Relaxed structures from a DFT study of interstitial O in a stack of monoclinic HfO2(010) between Pt(111) electrodes

They can include metastable forms and reference structures, such as a clean host or a free molecule. Learned potentials proposed many of the starting structures, and made any amorphous part.

A periodic cell (Hf56O113Pt80), relaxed in r2SCAN:
249
Lattice="10.9768 0 0 3.1423 9.7328 0 -0.1696 0.1661 30.4492" pbc="T T T"
Pt 7.53 2.202 0.034
Pt 10.261 2.287 0.021
Pt 6.195 4.567 0.04
Pt 11.807 4.755 0.012
Pt 9.033 4.726 0.061
Pt 5.059 7.105 0.128
Pt 10.542 7.233 0.091
Pt 11.972 9.577 0.131
Pt 3.77 9.652 0.111
Pt 6.613 9.688 0.101
Pt 9.325 9.651 0.117
Pt 7.844 7.189 0.15
Pt 13.279 7.164 0.206
Pt 0.71 1.515 2.318
Pt 3.468 1.496 2.326
Pt 2.178 3.916 2.277
Pt 4.914 3.881 2.285
Pt 7.68 3.883 2.336
Pt 10.425 3.911 2.342
Pt 3.677 6.308 2.336
Pt 6.415 6.31 2.32
Pt 5.136 8.815 2.326
Pt 6.181 1.472 2.411
Pt 8.938 1.474 2.445
Pt 9.168 6.317 2.406
Pt 11.899 6.35 2.436
Pt 7.892 8.768 2.406
Pt 10.622 8.783 2.491
Pt 13.367 8.783 2.457
Pt 2.084 0.614 4.625
Pt 3.555 3.035 4.565
Pt 6.31 3.022 4.608
Pt 11.792 3.051 4.629
Pt 2.312 5.475 4.628
Pt 5.044 5.471 4.565
Pt 7.786 5.486 4.614
Pt 6.5 7.913 4.599
Pt 4.829 0.596 4.676
Pt 10.332 0.624 4.71
Pt 9.057 3.06 4.681
Pt 10.534 5.483 4.702
Pt 3.769 7.911 4.659
Pt 9.276 7.919 4.696
Pt 7.597 0.623 4.774
Pt 12.031 7.921 4.751
Pt 3.672 4.633 6.82
Pt 6.463 4.631 6.802
Pt 2.189 2.158 6.9
Pt 4.922 2.166 6.876
Pt 11.897 4.628 6.935
Pt 7.947 7.037 6.898
Pt 5.161 7.062 6.851
Pt 6.598 9.427 6.926
Pt 3.85 9.467 6.95
Pt 7.739 2.232 6.998
Pt 10.433 2.19 6.992
Pt 9.182 4.622 6.988
Pt 2.435 7.059 7.032
Pt 10.652 7.076 7.007
Pt 9.343 9.488 7.017
Pt 12.104 9.492 7.081
Pt 5.109 3.848 9
Pt 6.35 1.442 9.15
Pt 2.364 3.816 9.084
Pt 6.523 6.212 9.107
Pt 0.72 1.236 9.187
Pt 3.538 1.236 9.154
Pt 12.039 6.23 9.312
Pt 3.795 6.28 9.256
Pt 7.912 8.482 9.286
Pt 10.689 8.659 9.326
Pt 10.585 3.805 9.431
Pt 7.892 3.929 9.364
Pt 5.173 8.597 9.369
Pt 9.037 1.372 9.539
Pt 9.37 6.209 9.517
Pt 13.431 8.627 9.51
O 6.337 1.805 11.114
O 2.433 3.684 11.092
O 3.565 0.941 11.168
O 0.863 1.235 11.209
O 4.366 6.008 11.22
O 7.54 4.379 11.412
O 7.77 8.01 11.413
O 10.304 8.873 11.39
Hf 11.548 3.095 11.769
Hf 6.348 6.164 11.823
Hf 12.357 8.835 11.943
Hf 5.324 0.292 11.991
Hf 7.922 2.539 12.227
Hf 9.579 7.007 12.217
Hf 5.227 9.685 12.253
Hf 3.5 4.654 12.479
O 11.673 7.166 12.734
O 9.949 2.488 12.856
O 5.491 4.804 13.072
O 3.071 9.037 13.174
O 8.543 0.471 13.33
O 5.451 7.76 13.261
O 3.774 0.133 13.402
O 1.471 4.115 13.374
O 7.784 6.471 13.39
O 6.208 1.617 13.467
O 10.074 5.432 13.455
O 1.419 1.373 13.612
O 3.852 3.014 13.623
O 9.251 8.599 13.619
O 3.002 6.098 13.744
O 7.76 3.528 13.944
Hf 10.402 1.068 14.353
Hf 11.948 5.866 14.395
Hf 7.29 8.243 14.514
Hf 5.713 3.4 14.552
Hf 3.86 7.585 14.805
Hf 7.012 0.29 14.934
Hf 2.314 2.705 14.936
Hf 8.585 5.115 14.915
O 12.785 7.48 15.42
O 11.208 2.556 15.523
O 6.533 4.981 15.611
O 8.198 9.738 15.692
O 8.899 0.834 15.874
O 10.489 5.677 15.945
O 5.746 8.1 15.898
O 3.424 9.371 15.906
O 1.849 4.494 15.985
O 8.137 6.904 16.023
O 6.549 2.021 16.074
O 4.216 3.24 16.066
O 2.627 1.281 16.342
O 4.145 6.224 16.348
O 10.495 8.573 16.329
O 8.894 3.778 16.435
Hf 10.919 3.889 17.042
Hf 12.494 8.755 16.983
Hf 4.643 1.42 17.09
Hf 6.188 6.319 17.065
Hf 8.097 2.239 17.512
Hf 3.376 4.668 17.483
Hf 9.672 7.085 17.484
Hf 4.934 9.51 17.462
O 10.119 2.35 18.146
O 11.713 7.211 18.103
O 5.383 4.816 18.185
O 6.942 9.645 18.172
O 1.48 4.075 18.506
O 7.742 6.509 18.525
O 3.047 8.94 18.466
O 8.524 0.417 18.559
O 6.169 1.641 18.571
O 3.823 2.856 18.628
O 10.107 5.299 18.6
O 5.38 7.727 18.588
O 1.484 1.133 18.942
O 7.74 3.575 18.981
O 3.05 6.008 18.98
O 9.342 8.439 18.962
Hf 10.437 0.983 19.617
Hf 12.006 5.877 19.625
Hf 7.306 8.296 19.644
Hf 5.716 3.44 19.654
Hf 6.99 0.247 20.065
Hf 2.294 2.655 20.068
Hf 8.567 5.112 20.079
Hf 3.855 7.539 20.066
O 11.254 2.504 20.729
O 12.796 7.422 20.724
O 8.115 9.831 20.743
O 6.544 4.951 20.773
O 8.896 0.81 21.076
O 4.201 3.257 21.127
O 10.471 5.705 21.103
O 5.771 8.104 21.102
O 6.53 2.019 21.245
O 1.831 4.459 21.168
O 8.123 6.902 21.178
O 3.425 9.338 21.163
O 2.649 1.299 21.543
O 8.918 3.713 21.501
O 4.182 6.179 21.54
O 10.447 8.638 21.569
Hf 10.902 3.877 22.188
Hf 6.199 6.327 22.222
Hf 12.481 8.774 22.223
Hf 4.652 1.453 22.256
Hf 3.355 4.644 22.643
Hf 8.077 2.203 22.675
Hf 9.663 7.124 22.659
Hf 4.96 9.516 22.654
O 10.094 2.378 23.341
O 7.012 9.647 23.346
O 5.334 4.869 23.416
O 11.677 7.252 23.362
O 8.506 0.425 23.741
O 3.808 2.866 23.724
O 1.446 4.059 23.7
O 10.099 5.295 23.685
O 7.755 6.561 23.664
O 5.403 7.721 23.738
O 3.044 8.915 23.664
O 6.167 1.612 23.856
O 7.647 3.669 23.955
O 1.504 1.134 24.114
O 2.975 6.017 24.096
O 9.41 8.419 24.265
Hf 10.442 0.984 24.779
Hf 5.69 3.444 24.81
Hf 11.96 5.827 24.776
Hf 7.363 8.321 24.838
Hf 8.551 5.112 25.118
Hf 3.907 7.457 25.187
Hf 2.31 2.672 25.278
Hf 7.041 0.221 25.425
O 11.308 2.39 25.988
O 6.651 4.796 26.021
O 8.178 9.768 26.077
O 8.932 0.678 26.177
O 4.2 3.108 26.221
O 10.375 5.636 26.186
O 12.869 7.159 26.157
O 5.783 8.116 26.209
O 3.422 9.189 26.228
O 8.958 3.496 26.274
O 8.123 6.835 26.274
O 1.764 4.413 26.366
O 4.271 6.034 26.628
O 2.622 1.268 26.708
O 6.549 1.988 26.697
O 10.587 8.518 27.052
Hf 10.698 3.772 27.345
Hf 4.552 1.489 27.429
Hf 6.309 6.366 27.419
Hf 12.653 8.914 27.43
Hf 2.633 5.649 27.78
Hf 4.97 9.406 27.751
Hf 7.722 3.239 27.903
Hf 9.661 6.846 27.868
O 8.983 4.91 28.351
O 11.525 5.374 28.422
O 9.625 2.443 28.472
O 6.309 4.633 28.482
O 7.801 7.268 28.596
O 13.143 7.381 28.642
O 5.032 7.523 28.578
O 3.196 9.845 28.564
O 6.8 9.756 28.56
Pt 4.664 2.416 30.15
Pt 3.351 4.8 30.223
Pt 1.925 2.494 30.371
